Relaxed point defects in Mg3Hg2Se5 (C2)

Each is one defect in a periodic cell, named by the atoms that it adds and removes. Nearby atoms may have rearranged, and its site needn't be the most stable one. Unless it was free, the lattice is the bulk crystal's, which may come from another functional.

One Se vacancy (Hg10Mg15Se24, charge +2), relaxed in r2SCAN+rVV10:
49
Lattice="-6.7268 0 6.6788 -6.7558 0 -6.7077 0.0145 -15.0337 6.6932" pbc="T T T"
Se -6.075 -1.584 -4.873
Hg -4.964 -0.454 -2.867
Se -7.424 -4.55 -1.915
Mg -9.423 -6.026 -1.33
Mg -2.659 -3.033 -1.286
Mg -9.904 -0.39 -1.218
Se -4.66 -7.575 -0.628
Se -4.673 -1.571 -0.568
Mg -6.752 -14.965 -0.017
Mg -6.681 -8.968 -0.047
Mg -6.738 -3 -0.031
Se -8.729 -7.58 0.576
Se -2.03 -4.609 0.589
Se -8.769 -1.589 0.637
Mg -10.739 -8.93 1.31
Mg -4.036 -6.02 1.292
Mg -10.767 -3.098 1.289
Se -5.93 -10.45 1.937
Se -6.009 -4.513 1.879
Hg -8.216 -11.579 2.17
Hg -8.109 -5.974 2.598
Hg -1.381 -8.965 2.677
Hg -1.352 -3.19 2.689
Hg -8.161 -0.039 2.746
Se -3.365 -7.384 3.339
Se -3.322 -1.443 3.263
Se -3.427 -13.413 3.35
Se -10.182 -10.416 3.351
Se -10.101 -4.388 3.357
Hg -12.072 -6.052 3.993
Hg -5.372 -3.074 3.972
Hg -5.408 -8.879 4.083
Se -7.487 -7.459 4.734
Se -0.727 -10.514 4.762
Se -7.412 -1.514 4.784
Mg -9.401 -8.993 5.346
Mg -2.702 -12.022 5.356
Se -11.44 -13.558 6.04
Se -4.628 -10.511 6.083
Se -4.666 -4.585 6.051
Mg -6.703 -5.989 6.674
Mg -6.569 -11.601 7.175
Se -2.038 -13.57 7.287
Se -8.813 -10.574 7.272
Mg -4.017 -14.996 8.017
Mg -10.772 -12.051 7.973
Se -6.067 -13.599 8.575
Se -6.01 -7.517 8.6
Hg -5.471 -12.066 10.659

One Se vacancy (Hg10Mg15Se24, charge -2), relaxed in r2SCAN+rVV10:
49
Lattice="-6.7268 0 6.6788 -6.7558 0 -6.7077 0.0145 -15.0337 6.6932" pbc="T T T"
Se -5.999 -1.503 -4.768
Se -7.467 -4.544 -1.968
Mg -2.725 -3.002 -1.315
Se -4.731 -7.568 -0.598
Se -4.74 -1.567 -0.637
Mg -6.739 -15.001 -0.018
Mg -6.742 -9.102 -0.019
Mg -6.74 -3.02 -0.017
Se -8.761 -7.576 0.558
Se -2.008 -4.632 0.567
Se -8.739 -1.565 0.604
Mg -4.025 -6.034 1.32
Mg -10.755 -2.999 1.282
Se -6.076 -10.678 1.861
Se -6.006 -4.534 1.939
Hg -9.056 -11.13 2.146
Hg -1.329 -2.983 2.615
Hg -8.075 -6.075 2.681
Hg -1.383 -9.228 2.808
Se -3.363 -13.486 3.34
Se -3.367 -7.453 3.335
Se -10.101 -4.424 3.321
Se -3.36 -1.429 3.337
Hg -5.363 -9.222 3.863
Hg -12.123 -6.079 3.937
Hg -5.562 -14.866 4.065
Hg -5.392 -2.973 4.07
Hg -11.15 -11.118 4.5
Se -7.603 -13.355 4.601
Se -7.511 -7.685 4.732
Se -7.486 -1.5 4.734
Se -0.652 -10.677 4.809
Mg -2.703 -6.036 5.35
Mg -9.384 -15.004 5.366
Mg -2.663 -12.134 5.407
Mg -9.529 -9.15 5.443
Se -11.425 -13.658 6.021
Se -4.715 -10.659 6.012
Se -4.715 -4.631 6.11
Mg -6.722 -12.171 6.677
Mg -6.725 -6.155 6.674
Se -2.024 -13.661 7.335
Se -8.738 -10.661 7.332
Mg -3.928 -9.163 7.915
Mg -4.067 -15.005 7.987
Mg -10.787 -12.135 7.951
Se -5.95 -7.694 8.612
Se -5.846 -13.355 8.754
Hg -7.892 -14.86 9.288

One Se vacancy (Hg10Mg15Se24, charge -1, atomic moments summing to 0.6 μB), relaxed in r2SCAN+rVV10:
49
Lattice="-6.7268 0 6.6788 -6.7558 0 -6.7077 0.0145 -15.0337 6.6932" pbc="T T T"
Se -6.014 -1.479 -4.785
Se -7.481 -4.557 -1.955
Mg -2.718 -2.987 -1.313
Se -4.703 -7.632 -0.649
Se -4.737 -1.538 -0.625
Mg -6.737 -14.949 -0.021
Mg -6.743 -9.071 -0.016
Mg -6.742 -3.012 -0.018
Se -8.79 -7.643 0.62
Se -2.01 -4.629 0.569
Se -8.745 -1.535 0.589
Mg -4.115 -12.104 1.311
Mg -10.662 -9.261 1.313
Mg -4.018 -6.067 1.286
Mg -10.761 -2.986 1.279
Se -6.129 -10.616 1.922
Se -5.998 -4.549 1.924
Hg -8.848 -11.383 2.533
Hg -1.34 -2.992 2.622
Hg -1.355 -9.144 2.716
Hg -8.072 -6.056 2.691
Se -3.362 -13.469 3.336
Se -3.364 -7.458 3.336
Se -10.102 -4.41 3.322
Se -3.362 -1.403 3.338
Hg -12.129 -6.058 3.94
Hg -5.377 -9.139 3.952
Hg -5.535 -14.897 4.052
Hg -11.351 -11.345 4.118
Hg -5.382 -2.989 4.061
Se -7.586 -13.337 4.593
Se -0.6 -10.613 4.75
Se -7.551 -7.693 4.748
Se -7.468 -1.478 4.746
Mg -9.553 -9.244 5.343
Mg -9.401 -14.974 5.357
Mg -2.613 -12.103 5.362
Mg -2.71 -6.073 5.391
Se -11.432 -13.555 5.984
Se -4.661 -10.672 6.056
Se -4.714 -4.631 6.109
Mg -6.725 -12.125 6.675
Mg -6.727 -6.152 6.675
Se -8.794 -10.674 7.291
Se -2.02 -13.566 7.358
Mg -4.054 -14.976 7.996
Se -5.906 -7.698 8.601
Se -5.86 -13.331 8.757
Hg -7.909 -14.89 9.296

One Mg vacancy (Hg10Mg14Se25, charge -2), loosely relaxed in r2SCAN+rVV10:
49
Lattice="-6.7268 0 6.6788 -6.7558 0 -6.7077 0.0145 -15.0337 6.6932" pbc="T T T"
Se -5.997 -1.485 -4.756
Hg -5.432 -5.959 -2.665
Se -7.491 -4.458 -1.975
Mg -9.445 -5.975 -1.335
Mg -2.705 -2.978 -1.308
Se -4.705 -7.575 -0.612
Se -4.694 -1.551 -0.591
Mg -6.751 -9.019 -0.026
Mg -6.787 -2.928 -0.003
Se -8.816 -1.509 0.428
Se -8.789 -7.577 0.577
Se -2.034 -4.562 0.607
Mg -10.717 -2.937 1.249
Mg -4.035 -5.997 1.305
Mg -4.016 -0.035 1.379
Se -6.019 -10.556 1.89
Se -6.002 -4.479 1.918
Hg -8.105 -0.181 2.515
Hg -8.078 -5.978 2.645
Hg -1.477 -2.806 2.625
Hg -8.032 -12.152 2.796
Se -3.319 -13.446 3.332
Se -10.118 -10.449 3.31
Se -3.354 -7.409 3.339
Se -10.107 -4.378 3.317
Se -3.297 -1.218 3.52
Hg -5.253 -2.836 3.945
Hg -5.373 -9.066 3.992
Hg -5.46 -14.885 4.063
Hg -12.074 -12.206 4.14
Se -7.623 -13.681 4.825
Se -0.7 -10.541 4.751
Se -7.451 -7.518 4.756
Se -7.449 -1.493 4.772
Mg -9.446 -9.046 5.32
Mg -2.681 -12.06 5.369
Se -11.306 -13.712 6.07
Se -4.703 -10.613 6.077
Se -4.692 -4.541 6.057
Mg -6.744 -12.115 6.618
Mg -13.41 -14.97 6.671
Mg -6.708 -5.964 6.677
Se -8.771 -10.612 7.238
Se -2.016 -13.588 7.306
Mg -10.774 -12.114 7.941
Mg -4.026 -9.051 8.007
Se -6.009 -13.542 8.618
Se -5.998 -7.515 8.602
Hg -8.082 -9.082 9.305

One Mg vacancy (Hg10Mg14Se25, charge -1, atomic moments summing to 0.7 μB), relaxed in r2SCAN+rVV10:
49
Lattice="-6.7268 0 6.6788 -6.7558 0 -6.7077 0.0145 -15.0337 6.6932" pbc="T T T"
Se -6.02 -1.497 -4.764
Hg -5.432 -5.965 -2.666
Se -7.491 -4.45 -1.982
Mg -9.437 -5.984 -1.336
Mg -2.702 -2.981 -1.318
Se -4.704 -7.57 -0.611
Se -4.698 -1.542 -0.584
Mg -6.747 -9.012 -0.02
Mg -6.805 -2.923 -0.01
Se -8.845 -1.483 0.423
Se -8.784 -7.576 0.581
Se -2.03 -4.549 0.608
Mg -4.034 -5.995 1.306
Mg -10.723 -2.957 1.257
Mg -4.001 -0.02 1.377
Se -6.028 -10.566 1.899
Se -6.001 -4.463 1.914
Hg -8.113 -0.18 2.517
Hg -8.074 -5.983 2.649
Hg -1.515 -2.828 2.632
Hg -8.041 -12.13 2.793
Se -3.348 -13.454 3.344
Se -10.118 -10.45 3.306
Se -3.352 -7.415 3.337
Se -10.104 -4.382 3.319
Se -3.295 -1.192 3.542
Hg -5.438 -14.959 4.039
Hg -5.369 -9.057 3.998
Hg -5.238 -2.88 3.96
Hg -12.081 -12.163 4.135
Se -7.61 -13.689 4.811
Se -0.698 -10.542 4.753
Se -7.446 -7.52 4.753
Se -7.43 -1.492 4.752
Mg -9.448 -9.037 5.322
Mg -2.681 -12.06 5.38
Se -11.271 -13.699 6.045
Se -4.714 -10.631 6.071
Se -4.687 -4.546 6.057
Mg -13.394 -14.986 6.653
Mg -6.767 -12.101 6.652
Mg -6.711 -5.967 6.676
Se -8.782 -10.602 7.249
Se -1.989 -13.589 7.308
Mg -10.768 -12.102 7.948
Mg -4.026 -9.052 7.99
Se -6.019 -13.55 8.635
Se -5.992 -7.513 8.6
Hg -8.067 -9.062 9.305

One Hg vacancy (Hg9Mg15Se25, charge -2), relaxed in r2SCAN+rVV10:
49
Lattice="-6.7268 0 6.6788 -6.7558 0 -6.7077 0.0145 -15.0337 6.6932" pbc="T T T"
Mg -6.731 -0.045 -6.646
Se -5.912 -1.323 -4.626
Hg -7.92 -2.842 -4.169
Hg -5.424 -5.935 -2.659
Se -7.502 -4.454 -1.959
Mg -9.444 -5.984 -1.339
Mg -2.773 -2.93 -1.282
Se -4.733 -1.481 -0.733
Se -4.706 -7.572 -0.61
Mg -6.743 -9.026 -0.017
Mg -6.664 -2.901 -0.044
Se -8.781 -7.577 0.57
Se -2.036 -4.557 0.599
Se -8.769 -1.566 0.589
Mg -4.049 -0.079 1.225
Mg -4.028 -5.996 1.316
Mg -10.841 -2.912 1.291
Mg -4.016 -12.086 1.381
Se -6.05 -10.568 1.892
Se -6.008 -4.489 1.908
Hg -8.097 -5.971 2.642
Hg -8.075 -12.244 2.805
Se -10.077 -10.44 3.308
Se -3.364 -7.419 3.345
Se -10.107 -4.373 3.318
Se -3.327 -1.384 3.33
Se -3.593 -13.517 3.402
Hg -5.381 -9.104 3.991
Hg -5.374 -2.921 4.021
Se -7.257 -13.707 4.74
Se -7.452 -7.528 4.743
Se -7.47 -1.474 4.737
Se -0.713 -10.556 4.761
Mg -9.346 -14.992 5.349
Mg -2.711 -12.119 5.294
Mg -9.446 -9.038 5.343
Se -11.407 -13.603 6.071
Se -4.683 -10.607 6.089
Se -4.694 -4.555 6.089
Mg -6.742 -12.097 6.605
Mg -6.734 -5.983 6.671
Se -2.02 -13.602 7.283
Se -8.765 -10.615 7.252
Mg -4.016 -9.041 7.998
Se -6.011 -13.568 8.595
Se -5.991 -7.511 8.61
Hg -8.069 -9.067 9.323
Hg -8.261 -14.887 9.352
Hg -5.336 -12.104 10.689

One interstitial Se atom (Hg10Mg15Se26, charge -2), loosely relaxed in r2SCAN+rVV10:
51
Lattice="-6.7268 0 6.6788 -6.7558 0 -6.7077 0.0145 -15.0337 6.6932" pbc="T T T"
Se -5.682 -0.983 -4.303
Hg -7.856 -2.607 -3.722
Se -7.359 -4.5 -1.927
Mg -9.277 -6.103 -1.443
Se -5.043 -7.844 -0.685
Se -4.544 -1.671 -0.401
Mg -6.981 -9.209 0.026
Mg -6.741 -2.976 0.021
Se -8.883 -1.656 0.531
Se -8.84 -7.594 0.604
Mg -11.194 -2.944 1.169
Mg -4.32 -6.287 1.268
Se -6.059 -10.647 1.915
Se -6.058 -4.545 1.916
Hg -8.221 -5.955 2.693
Hg -8.117 -12.159 2.769
Se -10.179 -4.247 3.177
Se -3.119 -13.219 3.33
Se -3.323 -7.495 3.287
Se -10.057 -10.371 3.38
Se -3.363 -1.338 3.455
Hg -5.361 -9.091 3.972
Hg -5.399 -3.046 4.043
Hg -12.028 -12.051 4.121
Hg -11.93 -5.993 4.076
Hg -4.886 -14.791 4.501
Se -7.472 -1.402 4.472
Se -0.713 -10.558 4.667
Se -7.297 -7.527 4.665
Se -7.364 -13.537 4.897
Mg -9.399 -14.98 5.437
Mg -9.444 -8.746 5.386
Mg -2.595 -12.036 5.474
Mg -9.224 -3.177 5.468
Se -4.478 -4.688 5.916
Se -11.497 -13.693 6.127
Se -4.622 -10.593 6.108
Se -9.283 -5.536 6.454
Mg -6.728 -11.892 6.711
Mg -6.776 -5.736 6.653
Mg -6.732 -0.38 6.794
Se -8.82 -10.515 7.189
Se -7.164 -3.115 7.204
Se -1.916 -13.68 7.322
Mg -10.772 -12.047 7.951
Mg -4.079 -9.002 8.038
Mg -3.948 -15.013 8.092
Se -5.985 -7.389 8.546
Se -5.897 -13.426 8.58
Hg -8.008 -15.005 9.072
Hg -7.979 -8.976 9.212

One interstitial Mg atom (Hg10Mg16Se25, charge +2), relaxed in r2SCAN+rVV10:
51
Lattice="-6.7268 0 6.6788 -6.7558 0 -6.7077 0.0145 -15.0337 6.6932" pbc="T T T"
Se -6.033 -1.511 -4.795
Hg -5.458 -5.988 -2.689
Hg -5.323 -0.061 -2.71
Se -7.473 -4.477 -1.932
Mg -9.412 -5.973 -1.302
Mg -2.688 -2.965 -1.325
Mg -9.414 -0.01 -1.346
Se -4.695 -7.484 -0.61
Se -4.681 -1.55 -0.618
Mg -6.646 -8.999 -0.2
Mg -6.719 -2.944 -0.027
Se -2.038 -4.562 0.562
Se -8.777 -1.569 0.564
Se -8.717 -7.625 0.653
Mg -4.054 -12.022 1.341
Mg -4.016 -5.969 1.328
Mg -10.781 -2.985 1.259
Mg -4.007 -0.009 1.287
Se -6.068 -10.444 1.921
Se -5.938 -4.423 1.922
Hg -1.351 -3.021 2.626
Hg -8.092 -0.02 2.598
Hg -8.147 -12.284 2.655
Mg -7.996 -9 2.697
Hg -8.06 -5.661 2.687
Se -3.351 -13.417 3.323
Se -10.061 -10.363 3.33
Se -3.247 -7.354 3.34
Se -10.181 -4.354 3.338
Se -3.324 -1.37 3.323
Hg -5.082 -8.982 4.124
Hg -5.328 -2.918 4.078
Se -0.687 -10.531 4.681
Se -7.441 -7.54 4.694
Se -7.444 -1.469 4.728
Se -7.396 -13.563 4.767
Mg -2.669 -12.02 5.325
Mg -9.501 -8.983 5.474
Se -11.386 -13.586 6.104
Se -4.681 -10.625 6.095
Se -4.671 -4.582 6.071
Mg -13.439 -15.029 6.657
Mg -6.768 -11.989 6.659
Mg -6.725 -5.933 6.664
Se -2.011 -13.594 7.217
Se -8.807 -10.596 7.277
Mg -4.115 -9.016 7.967
Se -5.983 -13.533 8.533
Se -6.006 -7.466 8.566
Hg -8.019 -9.031 9.253
Hg -5.539 -12.287 10.752

One interstitial Hg atom (Hg11Mg15Se25, charge +2), loosely relaxed in r2SCAN+rVV10:
51
Lattice="-6.7268 0 6.6788 -6.7558 0 -6.7077 0.0145 -15.0337 6.6932" pbc="T T T"
Se -5.965 -1.359 -4.783
Se -7.659 -4.28 -2.035
Hg -6.037 -6.027 -1.411
Mg -9.533 -5.91 -1.303
Mg -2.737 -2.948 -1.316
Se -4.717 -1.537 -0.662
Se -4.647 -7.767 -0.36
Mg -6.791 -2.846 -0.042
Mg -6.824 -9.152 0.059
Se -8.792 -7.566 0.505
Se -2.051 -4.622 0.483
Se -8.752 -1.394 0.517
Mg -10.734 -2.785 1.16
Mg -4.06 -0.018 1.29
Mg -3.936 -6.021 1.435
Se -5.887 -4.425 1.791
Se -6 -10.615 1.921
Hg -1.333 -2.788 2.208
Hg -8.114 -12.105 2.543
Hg -7.764 -6.096 2.46
Hg -11.436 -5.872 2.589
Hg -1.667 -9.202 2.858
Se -9.744 -4.181 3.109
Se -10.087 -10.403 3.221
Se -3.359 -13.387 3.288
Se -3.332 -1.439 3.297
Se -3.442 -7.399 3.468
Hg -5.445 -9.149 4.023
Hg -5.394 -2.956 4
Hg -5.388 -14.882 4.088
Se -7.479 -7.522 4.624
Se -7.481 -13.436 4.731
Se -7.459 -1.499 4.731
Se -0.647 -10.602 4.772
Mg -9.384 -9.078 5.23
Mg -9.418 -14.971 5.254
Mg -2.666 -12.072 5.341
Se -11.409 -13.565 5.99
Se -4.664 -10.642 6.037
Se -4.762 -4.504 6.125
Mg -6.759 -6.03 6.527
Mg -6.734 -11.977 6.685
Se -2.049 -13.65 7.237
Se -8.753 -10.499 7.259
Mg -10.719 -12.036 7.904
Mg -4.038 -9.067 7.897
Se -6.154 -7.665 8.45
Se -6.01 -13.543 8.556
Hg -8.085 -14.984 9.366
Hg -5.268 -12.078 10.599
Mg -6.684 -14.961 13.308

One interstitial Hg atom (Hg11Mg15Se25, charge +1, atomic moments summing to 0.6 μB), loosely relaxed in r2SCAN+rVV10:
51
Lattice="-6.7268 0 6.6788 -6.7558 0 -6.7077 0.0145 -15.0337 6.6932" pbc="T T T"
Se -6.045 -1.444 -4.835
Se -7.627 -4.37 -2.038
Mg -9.453 -5.958 -1.311
Mg -2.827 -3.039 -1.311
Hg -5.193 -5.239 -1.202
Se -4.764 -1.521 -0.685
Se -4.645 -7.774 -0.427
Mg -6.848 -2.876 -0.091
Mg -6.803 -9.041 -0.034
Se -8.817 -7.583 0.547
Se -2.023 -4.614 0.535
Se -8.788 -1.393 0.509
Mg -10.769 -2.812 1.117
Mg -4.09 -0.006 1.255
Mg -3.915 -6.108 1.391
Se -5.854 -4.415 1.807
Se -6.028 -10.566 1.853
Hg -7.717 -6.105 2.449
Hg -8.104 -12.064 2.549
Hg -1.404 -2.903 2.472
Hg -11.478 -5.887 2.653
Hg -1.665 -9.22 2.815
Se -9.708 -4.185 3.032
Se -3.392 -13.377 3.282
Se -10.093 -10.406 3.252
Se -3.415 -1.383 3.288
Se -3.442 -7.432 3.47
Hg -5.405 -14.963 3.964
Hg -5.462 -9.156 3.992
Hg -5.426 -2.957 4.045
Se -7.489 -7.535 4.632
Se -7.475 -13.474 4.697
Se -7.546 -1.536 4.736
Se -0.677 -10.608 4.774
Mg -9.45 -14.961 5.247
Mg -2.691 -12.071 5.342
Mg -9.415 -9.069 5.295
Se -11.458 -13.587 6.007
Se -4.683 -10.642 6.037
Se -4.731 -4.559 6.09
Mg -6.754 -6.036 6.536
Mg -6.723 -12.032 6.662
Se -2.069 -13.633 7.244
Se -8.735 -10.574 7.248
Mg -10.756 -12.027 7.896
Mg -4.051 -9.077 7.918
Se -6.165 -7.68 8.452
Se -6.035 -13.55 8.578
Hg -8.121 -15.002 9.372
Hg -5.285 -12.062 10.621
Mg -6.745 -14.998 13.298

Se in place of one Mg atom (Hg10Mg14Se26, charge +2), loosely relaxed in r2SCAN+rVV10:
50
Lattice="-6.7268 0 6.6788 -6.7558 0 -6.7077 0.0145 -15.0337 6.6932" pbc="T T T"
Se -6.02 -1.474 -4.761
Hg -7.914 -3.19 -4.052
Hg -5.266 -0.149 -2.614
Se -7.427 -4.534 -1.885
Mg -9.426 -6.039 -1.33
Mg -2.7 -2.995 -1.303
Se -4.691 -7.559 -0.582
Se -4.656 -1.54 -0.485
Mg -6.719 -8.978 0.016
Mg -6.693 -2.986 -0.013
Se -8.778 -7.587 0.589
Se -2.055 -4.556 0.61
Se -8.747 -1.565 0.682
Mg -4.042 -6.012 1.341
Mg -10.812 -3.03 1.323
Se -5.976 -10.512 1.942
Se -6.018 -4.488 1.927
Hg -8.157 -11.865 2.44
Hg -8.113 -6.038 2.635
Hg -1.358 -8.992 2.667
Se -10.094 -10.355 3.336
Se -10.085 -4.372 3.343
Se -3.424 -13.414 3.351
Se -3.373 -7.41 3.357
Se -3.311 -1.434 3.445
Hg -12.054 -6.054 4.004
Hg -5.376 -8.991 4.089
Hg -5.518 -3.178 4.124
Se -7.474 -13.553 4.632
Se -0.752 -10.492 4.803
Se -7.455 -7.49 4.757
Se -7.441 -1.491 4.769
Se -9.415 -15.003 5.336
Mg -2.715 -12.017 5.373
Mg -9.419 -8.981 5.398
Se -11.469 -13.468 5.946
Se -4.722 -10.625 6.097
Se -4.662 -4.603 6.136
Mg -13.433 -15.018 6.667
Mg -6.777 -12.007 6.691
Mg -6.741 -5.999 6.702
Se -1.99 -13.599 7.26
Se -8.767 -10.574 7.289
Mg -10.738 -12.001 7.99
Mg -4.039 -9.004 7.976
Mg -3.969 -14.956 8.078
Se -6.016 -13.544 8.587
Se -6.004 -7.511 8.621
Hg -8.083 -14.939 9.467
Hg -5.465 -11.817 10.492

Se in place of one Mg atom (Hg10Mg14Se26, charge -2), relaxed in r2SCAN+rVV10:
50
Lattice="-6.7268 0 6.6788 -6.7558 0 -6.7077 0.0145 -15.0337 6.6932" pbc="T T T"
Se -5.996 -1.565 -4.654
Hg -5.428 -6.001 -2.688
Se -7.459 -4.478 -1.966
Mg -9.399 -5.981 -1.325
Se -4.681 -7.603 -0.627
Se -4.634 -1.601 -0.583
Mg -6.691 -9.088 -0.036
Mg -6.716 -2.972 -0.02
Se -8.702 -7.58 0.552
Se -2.015 -4.609 0.616
Se -8.729 -1.587 0.618
Mg -4.037 -6.016 1.281
Mg -10.724 -2.984 1.296
Mg -3.982 -0.11 1.409
Se -5.84 -10.542 1.929
Se -6.008 -4.525 1.916
Hg -1.488 -9.024 2.593
Hg -1.479 -2.857 2.618
Hg -7.785 -12.218 2.666
Hg -8.086 -6.036 2.664
Hg -8.17 -0.211 2.759
Se -9.85 -10.347 3.17
Se -10.082 -4.421 3.347
Se -3.407 -7.359 3.355
Se -3.262 -13.422 3.462
Se -3.282 -1.279 3.556
Hg -5.207 -2.935 3.91
Hg -5.391 -9.076 4.042
Hg -5.394 -14.908 4.103
Se -0.697 -10.452 4.658
Se -7.593 -13.699 4.762
Se -7.444 -7.527 4.793
Se -7.342 -1.56 4.876
Mg -9.435 -9.069 5.339
Mg -9.372 -3.02 5.386
Mg -2.537 -12.049 5.469
Se -12.25 -12.722 5.852
Se -4.627 -10.629 6.098
Se -4.651 -4.567 6.084
Se -10.63 -14.46 6.498
Mg -6.694 -12.115 6.514
Mg -13.23 -15.02 6.737
Mg -6.673 -5.977 6.695
Se -8.718 -10.652 7.208
Se -1.99 -13.703 7.352
Mg -10.627 -12.269 7.919
Mg -3.983 -8.976 7.937
Se -6.063 -13.674 8.448
Se -6.001 -7.548 8.599
Hg -5.128 -11.933 10.09

Se in place of one Mg atom (Hg10Mg14Se26, charge +1, atomic moments summing to 0.6 μB), relaxed in r2SCAN+rVV10:
50
Lattice="-6.7268 0 6.6788 -6.7558 0 -6.7077 0.0145 -15.0337 6.6932" pbc="T T T"
Mg -6.782 0 -6.668
Se -6.02 -1.51 -4.762
Hg -7.933 -3.189 -4.023
Hg -5.213 -0.143 -2.652
Se -7.425 -4.543 -1.857
Mg -9.43 -6.035 -1.316
Mg -2.684 -3.003 -1.288
Se -4.681 -7.571 -0.581
Se -4.673 -1.574 -0.522
Mg -6.733 -8.962 -0.001
Mg -6.754 -2.95 0.028
Se -8.791 -7.586 0.608
Se -2.038 -4.58 0.615
Se -8.795 -1.542 0.572
Mg -4.038 -6.014 1.338
Mg -10.75 -2.995 1.319
Mg -4.008 -11.99 1.379
Se -5.968 -10.461 1.93
Se -6.005 -4.488 1.932
Hg -8.089 -11.893 2.511
Hg -1.364 -8.995 2.647
Hg -8.095 -6.019 2.643
Hg -8.111 -0.053 2.614
Se -10.107 -10.405 3.348
Se -3.336 -1.502 3.319
Se -3.34 -13.424 3.368
Se -3.371 -7.401 3.364
Se -10.082 -4.376 3.354
Hg -12.054 -6.033 4.025
Hg -5.376 -8.999 4.098
Hg -5.496 -3.146 4.139
Se -7.327 -13.502 4.616
Se -0.771 -10.467 4.796
Se -7.458 -7.495 4.769
Se -7.447 -1.484 4.771
Se -9.533 -14.711 4.933
Mg -2.704 -12.019 5.396
Mg -9.421 -9.009 5.378
Se -11.572 -13.446 6.103
Se -4.716 -10.617 6.112
Se -4.657 -4.601 6.154
Mg -6.751 -12.032 6.728
Mg -6.722 -6.007 6.709
Se -2.028 -13.589 7.301
Se -8.761 -10.588 7.28
Mg -4.016 -14.988 8.043
Mg -4.036 -9.027 8.011
Se -6.013 -13.541 8.645
Se -5.994 -7.512 8.636
Hg -5.455 -11.908 10.655

Se in place of one Mg atom (Hg10Mg14Se26, charge -1, atomic moments summing to 0.7 μB), relaxed in r2SCAN+rVV10:
50
Lattice="-6.7268 0 6.6788 -6.7558 0 -6.7077 0.0145 -15.0337 6.6932" pbc="T T T"
Se -5.962 -1.476 -4.729
Hg -5.404 -6.021 -2.68
Se -7.439 -4.474 -1.987
Mg -9.393 -5.971 -1.33
Se -4.677 -7.6 -0.611
Se -4.622 -1.58 -0.573
Mg -6.687 -9.072 -0.019
Mg -6.663 -3.012 -0.026
Mg -13.428 -0.001 -0.023
Se -8.697 -7.574 0.547
Se -2.006 -4.585 0.635
Se -8.686 -1.646 0.627
Mg -4.011 -6.025 1.301
Mg -10.723 -3.005 1.287
Mg -4.007 -0.073 1.423
Se -5.892 -10.555 1.936
Se -5.978 -4.532 1.926
Hg -1.431 -8.987 2.605
Hg -1.412 -2.851 2.625
Hg -7.84 -12.223 2.693
Hg -8.073 -6.023 2.655
Hg -8.209 -0.219 2.759
Se -9.897 -10.359 3.216
Se -10.086 -4.421 3.343
Se -3.342 -13.449 3.393
Se -3.387 -7.385 3.367
Se -3.242 -1.248 3.551
Hg -5.142 -2.943 3.9
Hg -5.391 -9.07 4.048
Hg -5.452 -14.956 4.14
Se -0.679 -10.49 4.677
Se -7.622 -13.681 4.808
Se -7.44 -7.516 4.782
Se -7.342 -1.603 4.824
Mg -2.596 -12.057 5.394
Mg -9.423 -9.041 5.356
Mg -9.379 -3.033 5.382
Se -12.125 -12.915 5.922
Se -4.633 -10.629 6.095
Se -4.651 -4.562 6.072
Se -10.473 -14.61 6.441
Mg -6.694 -12.105 6.558
Mg -6.676 -5.969 6.688
Se -8.703 -10.626 7.225
Se -2.048 -13.645 7.325
Mg -10.631 -12.169 7.917
Mg -3.961 -8.981 7.94
Se -6.093 -13.655 8.524
Se -5.977 -7.543 8.589
Hg -5.3 -11.758 10.065

Se in place of one Hg atom (Hg9Mg15Se26, charge +2), relaxed in r2SCAN+rVV10:
50
Lattice="-6.7268 0 6.6788 -6.7558 0 -6.7077 0.0145 -15.0337 6.6932" pbc="T T T"
Se -6.096 -1.425 -4.639
Se -7.413 -4.575 -1.919
Mg -9.402 -0.018 -1.386
Mg -9.452 -6.015 -1.305
Se -4.68 -7.597 -0.606
Se -4.723 -1.534 -0.625
Mg -6.744 -8.991 -0.055
Mg -6.788 -3.018 -0.017
Se -8.788 -7.601 0.582
Se -2.036 -4.544 0.591
Se -8.794 -1.549 0.558
Mg -4.035 -6.018 1.295
Mg -10.762 -2.984 1.346
Se -5.958 -10.448 1.918
Se -6 -4.487 1.902
Hg -8.126 -11.804 2.37
Hg -8.085 -6.033 2.598
Hg -7.923 -0.202 2.642
Hg -1.579 -3.199 2.795
Se -3.409 -13.539 3.332
Se -3.343 -7.384 3.339
Se -10.095 -4.4 3.329
Se -3.405 -1.387 3.323
Se -10.12 -10.435 3.357
Se -5.386 -14.988 3.984
Hg -12.156 -12.003 4.047
Hg -12.045 -6.112 3.978
Hg -5.38 -3.083 4.044
Hg -5.372 -8.917 4.07
Se -7.355 -13.508 4.583
Se -0.761 -10.543 4.742
Se -7.471 -7.474 4.754
Se -7.421 -1.513 4.844
Mg -9.412 -3.023 5.335
Mg -2.736 -12.008 5.392
Mg -9.4 -9.026 5.379
Se -11.355 -13.599 6.045
Se -4.697 -10.57 6.077
Se -4.677 -4.53 6.14
Mg -13.424 -14.925 6.658
Mg -6.69 -11.999 6.686
Mg -6.714 -5.979 6.686
Se -2.035 -13.601 7.26
Se -8.759 -10.649 7.268
Mg -10.797 -12.01 7.948
Mg -4.039 -14.975 8.031
Mg -4.026 -9.028 8.017
Se -6.04 -13.519 8.629
Se -6.011 -7.532 8.588
Hg -8.092 -9.015 9.303
